Relaxed structures: Os on InAs(001)

The contact is strained to fit the semiconductor's face, in one or more orientations, and the learned potential PET-MAD chose the terminations. DFT then relaxed each cell, with the semiconductor's middle held.

A periodic cell with two interfaces (As33In28Os72), relaxed in r2SCAN:
133
Lattice="8.6379 0 0 0 8.6379 0 0.0529 -1.9739 36.2388" pbc="T T T"
In 2.16 2.159 0.763
In 6.478 2.159 0.763
In 2.16 6.478 0.763
In 6.478 6.478 0.763
As 2.16 0 2.291
As 6.478 0 2.291
As 2.16 4.319 2.291
As 6.478 4.319 2.291
In 4.319 0 3.817
In 8.638 0 3.817
In 4.319 4.319 3.817
In 8.638 4.319 3.817
As 4.319 2.159 5.344
As 8.638 2.159 5.344
As 4.319 6.478 5.344
As 8.638 6.478 5.344
In 2.159 2.193 6.844
In 6.48 2.071 6.879
In 2.159 6.533 6.87
In 6.479 6.515 6.911
As 2.147 4.35 8.347
As 2.167 0.062 8.372
As 6.487 4.263 8.405
As 6.49 -0.009 8.543
In 4.322 4.076 9.956
In 8.63 4.073 10.001
In 0.109 0.273 10.113
In 4.235 0.278 10.101
As 2.193 2.556 11.26
As 6.517 2.017 11.445
As 6.524 6.336 11.425
As 0.858 6.38 11.396
As 3.58 6.377 11.404
Os 0.787 4.136 12.733
Os 3.634 4.134 12.729
Os 0.744 -0.145 12.778
Os 3.679 -0.147 12.778
Os 6.532 -0.141 12.821
Os 6.533 4.156 12.795
Os 5.085 2.002 13.544
Os 7.974 2.002 13.544
Os 2.212 6.319 13.549
Os 5.098 6.319 13.533
Os 7.963 6.32 13.533
Os 2.211 1.976 13.584
Os 2.212 -0.175 15.079
Os 5.094 -0.164 15.067
Os 7.968 -0.164 15.067
Os 2.212 4.158 15.077
Os 5.078 4.157 15.054
Os 7.983 4.157 15.056
Os 6.53 2.007 15.818
Os 0.768 6.317 15.847
Os 3.656 6.317 15.848
Os 6.531 6.313 15.841
Os 0.777 2 15.856
Os 3.647 2 15.857
Os 0.764 -0.159 17.424
Os 3.66 -0.16 17.423
Os 6.532 -0.156 17.415
Os 0.77 4.158 17.422
Os 3.654 4.158 17.422
Os 6.531 4.154 17.414
Os 2.212 1.994 18.187
Os 5.097 1.999 18.187
Os 7.965 1.999 18.187
Os 2.212 6.317 18.186
Os 5.096 6.316 18.182
Os 7.966 6.316 18.182
Os 2.213 -0.162 19.746
Os 5.099 -0.164 19.744
Os 7.963 -0.164 19.744
Os 2.213 4.155 19.745
Os 5.1 4.159 19.743
Os 7.962 4.159 19.743
Os 0.761 2 20.508
Os 3.664 2 20.509
Os 6.531 2 20.524
Os 0.762 6.317 20.509
Os 3.663 6.317 20.509
Os 6.531 6.322 20.527
Os 0.766 -0.158 22.086
Os 3.659 -0.158 22.086
Os 6.532 -0.157 22.125
Os 0.764 4.162 22.085
Os 3.661 4.162 22.086
Os 6.531 4.16 22.124
Os 2.213 1.983 22.831
Os 2.213 6.303 22.823
Os 5.088 2.003 22.879
Os 7.974 2.003 22.879
Os 5.093 6.322 22.878
Os 7.97 6.323 22.878
Os 2.213 -0.185 24.342
Os 2.213 4.138 24.341
Os 5.091 -0.153 24.403
Os 7.971 -0.153 24.402
Os 5.093 4.166 24.403
Os 7.97 4.167 24.402
Os 0.791 2.014 25.138
Os 3.633 2.014 25.138
Os 6.532 2.009 25.15
Os 0.792 6.331 25.138
Os 3.633 6.332 25.138
Os 6.532 6.329 25.154
As 6.532 -0.123 26.499
As 6.532 4.19 26.5
As 2.212 0.617 26.643
As 2.212 4.933 26.642
In 0.071 2.456 27.714
In 4.353 2.456 27.714
In 0.067 6.773 27.712
In 4.358 6.773 27.712
As 4.392 0.267 29.358
As 8.67 0.267 29.358
As 4.392 4.587 29.359
As 8.671 4.587 29.359
In 2.212 0.186 30.894
In 6.531 0.186 30.894
In 2.212 4.504 30.894
In 6.531 4.504 30.894
As 2.212 2.345 32.421
As 6.531 2.345 32.421
As 2.212 6.664 32.421
As 6.531 6.664 32.421
In 0.053 2.345 33.948
In 4.372 2.345 33.948
In 0.053 6.664 33.948
In 4.372 6.664 33.948
As 0.053 0.186 35.475
As 4.372 0.186 35.475
As 0.053 4.504 35.475
As 4.372 4.504 35.475

A periodic cell with two interfaces (As43In40Os136), relaxed in r2SCAN:
219
Lattice="4.319 8.6379 0 -8.6379 8.6379 0 -3.1941 -2.9615 37.5032" pbc="T T T"
In -2.159 2.159 0.764
In -6.478 6.478 0.764
In -2.16 6.478 0.764
In 2.159 6.478 0.764
In -6.478 10.797 0.764
In -2.16 10.797 0.764
As -2.16 4.319 2.291
As -6.478 8.638 2.291
As -2.16 8.638 2.291
As 2.159 8.638 2.291
As -6.478 12.957 2.291
As -2.16 12.957 2.291
In -4.319 4.319 3.817
In 0 4.319 3.817
In -8.638 8.638 3.817
In -4.319 8.638 3.817
In 0 8.638 3.817
In -4.319 12.957 3.817
As 0 2.159 5.344
As -4.319 6.478 5.344
As 0 6.478 5.344
As -4.319 10.797 5.344
As 0 10.797 5.344
As -4.319 15.116 5.344
In -2.2 2.992 6.747
In 2.086 5.336 6.737
In -2.145 5.818 6.705
In -6.462 6.55 6.84
In -6.455 10.956 6.929
In -2.185 11.123 6.901
In 3.025 8.589 7.083
In -5.968 8.53 8.848
In -2.471 13.244 8.876
As 0.292 4.408 9.239
As 0.123 1.325 9.347
As -2.932 1.783 9.313
As -3.957 4.467 9.317
As 2.324 6.81 9.263
As -3 9.351 9.295
As -5.171 12.357 9.269
As -1.944 6.595 9.361
Os -6.584 13.571 10.958
Os -1.539 0.925 11.213
Os -2.575 3.469 11.219
Os -0.726 5.482 11.195
Os -3.59 6.033 11.203
Os -1.789 8.13 11.222
Os 0.248 2.986 11.271
Os -5.377 3.967 11.288
Os -6.364 6.533 11.28
Os 1.065 7.517 11.28
Os -4.578 8.573 11.25
Os -7.344 9.011 11.277
Os 0.002 10.046 11.307
Os -5.536 11.095 11.327
Os -3.801 13.116 11.3
Os -4.851 15.674 11.283
Os -2.798 10.623 11.35
Os -1.036 3.96 13.333
Os -4.822 6.995 13.346
Os 0.003 1.403 13.388
Os -2.803 1.928 13.367
Os -3.8 4.477 13.358
Os -6.603 4.983 13.399
Os 0.758 5.986 13.367
Os -2.051 6.511 13.367
Os -7.611 7.493 13.385
Os 2.538 8.013 13.352
Os -0.255 8.509 13.374
Os -3.063 9.043 13.397
Os -5.839 9.532 13.396
Os -1.247 11.063 13.402
Os -4.091 11.594 13.411
Os -6.844 12.079 13.359
Os -5.087 14.122 13.377
Os -1.53 0.919 15.501
Os 0.252 2.955 15.514
Os -2.543 3.462 15.523
Os -5.32 3.971 15.511
Os -0.775 5.498 15.496
Os -3.554 6.001 15.515
Os -6.343 6.511 15.52
Os -9.152 7.017 15.529
Os 1.012 7.519 15.529
Os -1.776 8.035 15.502
Os -4.573 8.539 15.52
Os -7.375 9.049 15.515
Os 0.01 10.053 15.525
Os -2.795 10.583 15.518
Os -5.602 11.08 15.543
Os -3.825 13.13 15.521
Os -6.61 13.623 15.492
Os -1.782 -0.616 17.664
Os -2.794 1.927 17.677
Os -1.016 3.961 17.655
Os -3.811 4.468 17.678
Os -6.598 4.975 17.686
Os 0.757 5.988 17.677
Os -2.029 6.499 17.684
Os -4.822 7.007 17.671
Os -7.619 7.514 17.672
Os -0.255 8.531 17.672
Os -3.044 9.042 17.679
Os -5.84 9.544 17.683
Os -8.645 10.058 17.681
Os -1.268 11.073 17.671
Os -4.059 11.579 17.671
Os -6.861 12.088 17.675
Os -5.085 14.121 17.686
Os -1.529 0.924 19.804
Os -4.326 1.435 19.824
Os 0.247 2.963 19.817
Os -2.547 3.469 19.823
Os -5.34 3.977 19.82
Os -0.773 5.501 19.816
Os -3.555 6.003 19.826
Os -6.349 6.517 19.824
Os -9.152 7.025 19.816
Os 1.011 7.534 19.828
Os -1.789 8.046 19.81
Os -4.566 8.551 19.817
Os -7.374 9.059 19.81
Os -2.797 10.581 19.826
Os -5.589 11.091 19.824
Os -3.811 13.121 19.817
Os -6.613 13.629 19.808
Os -7.627 7.519 21.948
Os -1.775 -0.617 21.969
Os -2.8 1.931 21.976
Os -5.599 2.445 21.986
Os -1.028 3.973 21.972
Os -3.817 4.478 21.994
Os -6.61 4.977 21.997
Os 0.754 5.99 21.975
Os -2.036 6.515 21.992
Os -4.814 7.011 21.962
Os -0.271 8.546 21.976
Os -3.039 9.055 22.013
Os -5.836 9.546 21.977
Os -8.64 10.06 21.974
Os -4.056 11.581 21.97
Os -6.854 12.094 21.967
Os -5.073 14.124 21.987
Os -1.53 0.926 24.092
Os -4.32 1.447 24.119
Os 0.261 2.969 24.079
Os -2.562 3.464 24.11
Os -5.337 3.974 24.146
Os -8.15 4.477 24.14
Os -0.778 5.5 24.117
Os -3.528 6.016 24.14
Os -6.373 6.527 24.111
Os -9.139 7.029 24.116
Os 1.008 7.533 24.092
Os -4.578 8.553 24.126
Os -7.374 9.047 24.098
Os -5.594 11.094 24.101
Os -6.596 13.624 24.113
Os -1.782 8.039 24.158
Os -2.798 10.586 24.203
Os -1.794 -0.615 26.188
Os -1.008 3.929 26.163
Os -3.815 4.487 26.233
Os -6.638 5.011 26.239
Os -9.409 5.505 26.245
Os 0.757 5.959 26.201
Os -4.867 6.985 26.179
Os -7.604 7.48 26.186
Os -0.186 8.548 26.177
Os -5.918 9.562 26.217
Os -8.618 10.064 26.188
Os -6.863 12.047 26.173
Os -2.768 1.912 26.253
Os -5.545 2.425 26.292
Os -4.126 11.579 26.256
Os -1.985 6.445 26.368
Os -3.114 9.059 26.383
As -1.363 0.892 28.148
As -1.499 8.213 28.146
As -5.355 4.183 28.17
As -0.581 5.112 28.218
As -4.926 8.391 28.169
In -5.565 12.605 28.538
In -2.476 -1.882 28.601
In -7.675 6.056 28.694
In -7.341 9.99 28.795
In -3.119 10.592 28.762
In -3.818 1.733 28.921
In -3.178 5.846 29.056
As -7.4 12.117 30.484
As -3.188 3.666 30.65
As -7.528 3.821 30.627
As -7.52 7.917 30.561
As -3.216 -0.458 30.661
As -3.207 8.048 30.679
In -5.354 3.517 32.159
In -1.035 3.517 32.159
In -9.672 7.836 32.159
In -5.354 7.836 32.159
In -1.035 7.836 32.159
In -5.354 12.155 32.159
As -5.354 1.358 33.686
As -1.035 1.357 33.686
As -9.672 5.676 33.686
As -5.354 5.676 33.686
As -1.035 5.676 33.686
As -5.354 9.995 33.686
In -3.194 1.358 35.213
In -7.513 5.676 35.213
In -3.194 5.676 35.213
In 1.125 5.676 35.213
In -7.513 9.995 35.213
In -3.194 9.995 35.213
As -3.194 -0.802 36.74
As -7.513 3.517 36.74
As -3.194 3.517 36.74
As -7.513 7.836 36.74
As -3.194 7.836 36.74
As -7.513 12.155 36.74

A periodic cell with two interfaces (As34In36Os105), relaxed in r2SCAN:
175
Lattice="4.319 8.6379 0 -8.6379 4.319 0 1.4852 -2.2067 36.148" pbc="T T T"
In -2.159 2.159 0.763
In -6.478 6.478 0.763
In -2.159 6.478 0.763
In 2.16 6.478 0.763
In -2.159 10.797 0.763
As -6.478 4.319 2.291
As -2.16 4.319 2.291
As 2.16 4.319 2.291
As -2.159 8.638 2.291
As 2.159 8.638 2.291
In 0 0 3.817
In -4.319 4.319 3.817
In 0 4.319 3.817
In -4.319 8.638 3.817
In 0 8.638 3.817
As -4.319 2.159 5.344
As 0 2.159 5.344
As -4.319 6.478 5.344
As 0 6.478 5.344
As -4.319 10.797 5.344
In -6.335 5.301 6.722
In -2.183 5.567 6.759
In 2.155 6.525 6.822
In -2.15 11.115 6.83
In -2.181 2.604 6.891
In 1.508 3.788 7.245
In -1.988 1.166 9.344
In -5.693 6.575 9.406
In 1.216 7.032 9.406
In -2.132 10.115 9.423
As -3.63 3.567 9.732
As -0.269 4.407 9.696
As -2.656 6.656 9.653
As -7.845 4.485 9.799
As -5.051 9.481 9.756
Os -2.152 4.843 11.306
Os -0.703 0.538 11.8
Os -2.765 2.279 11.798
Os -0.13 3.146 11.809
Os -4.739 3.994 11.839
Os 2.473 3.979 11.767
Os -6.801 5.703 11.797
Os 0.426 5.714 11.781
Os -4.138 6.586 11.786
Os 3.009 6.57 11.79
Os -1.592 7.457 11.782
Os 1.016 8.344 11.78
Os -3.595 9.202 11.799
Os -1.004 10.026 11.836
Os -3.004 11.782 11.828
Os 0.338 1.662 13.941
Os -4.256 2.541 13.941
Os -1.669 3.404 13.913
Os 0.912 4.254 13.908
Os -3.68 5.119 13.941
Os 3.512 5.117 13.913
Os -1.099 5.981 13.915
Os -5.695 6.849 13.933
Os 1.498 6.854 13.92
Os -3.096 7.696 13.902
Os 4.085 7.7 13.927
Os -2.247 0.801 13.952
Os -6.284 4.257 13.959
Os -0.504 8.574 13.951
Os -2.514 10.294 13.963
Os -0.713 0.517 16.095
Os -2.718 2.254 16.111
Os -7.336 3.113 16.101
Os -0.143 3.114 16.105
Os -4.746 3.984 16.11
Os 2.455 3.981 16.083
Os -2.148 4.841 16.081
Os -6.758 5.713 16.098
Os 0.435 5.707 16.092
Os -4.17 6.566 16.106
Os 3.029 6.564 16.095
Os -1.572 7.432 16.1
Os 1.014 8.291 16.092
Os -3.6 9.158 16.09
Os -0.996 10.019 16.102
Os -2.238 0.778 18.308
Os 0.35 1.643 18.304
Os -4.254 2.506 18.284
Os -1.662 3.373 18.303
Os -6.271 4.235 18.3
Os 0.929 4.233 18.288
Os -3.68 5.101 18.303
Os 3.518 5.099 18.296
Os -1.086 5.963 18.303
Os -5.693 6.827 18.302
Os 1.505 6.822 18.298
Os -3.1 7.689 18.274
Os 4.094 7.684 18.296
Os -0.509 8.55 18.297
Os -2.526 10.281 18.302
Os -0.711 0.514 20.505
Os 1.879 1.388 20.506
Os -2.725 2.251 20.493
Os -7.335 3.118 20.499
Os -0.137 3.114 20.51
Os -4.743 3.974 20.509
Os 2.455 3.98 20.506
Os -2.152 4.843 20.489
Os 0.438 5.704 20.504
Os -4.169 6.573 20.503
Os 3.03 6.567 20.511
Os -1.577 7.433 20.504
Os 1.016 8.296 20.5
Os -3.597 9.163 20.496
Os -1.004 10.022 20.499
Os 0.349 1.657 22.645
Os -4.246 2.519 22.641
Os -3.104 7.714 22.643
Os -2.246 0.802 22.656
Os -1.67 3.387 22.687
Os 0.914 4.249 22.682
Os -6.28 4.251 22.688
Os -3.692 5.117 22.66
Os 3.51 5.122 22.688
Os -1.094 5.985 22.676
Os -5.701 6.846 22.691
Os 1.507 6.85 22.666
Os 4.095 7.704 22.69
Os -0.515 8.571 22.682
Os -2.53 10.309 22.664
Os -0.736 0.561 24.764
Os 1.895 1.407 24.835
Os -2.741 2.261 24.812
Os -7.348 3.121 24.83
Os -0.138 3.127 24.827
Os -4.746 3.983 24.779
Os 2.461 3.996 24.8
Os -2.124 4.853 24.774
Os 0.433 5.714 24.807
Os -4.158 6.561 24.814
Os -1.603 7.455 24.813
Os 1.01 8.317 24.799
Os -3.608 9.173 24.784
Os -1.007 10.054 24.806
Os 3.018 6.59 24.878
As -0.723 4.641 26.791
As 3.626 4.856 26.803
As -5.145 5.261 26.812
As -0.501 8.55 26.77
In -0.359 -0.298 27.207
In 1.275 2.538 27.396
In -2.388 10.697 27.351
In -2.831 2.347 27.514
In 1.426 6.508 27.51
In -2.812 6.698 27.451
As 1.403 0.143 29.216
As -2.864 4.449 29.24
As -2.807 8.728 29.24
As 1.561 8.709 29.201
As 1.48 4.395 29.296
In -0.674 -0.047 30.804
In -4.993 4.272 30.804
In -0.674 4.272 30.804
In 3.645 4.272 30.804
In -0.674 8.591 30.804
As -4.993 2.112 32.331
As -0.674 2.112 32.331
As -4.993 6.431 32.331
As -0.674 6.431 32.331
As 3.645 6.431 32.331
In -2.834 2.112 33.858
In 1.485 2.112 33.858
In -2.834 6.431 33.858
In 1.485 6.431 33.858
In -2.834 10.75 33.858
As 1.485 -0.047 35.385
As -2.834 4.272 35.385
As 1.485 4.272 35.385
As -2.834 8.591 35.385
As 1.485 8.591 35.385
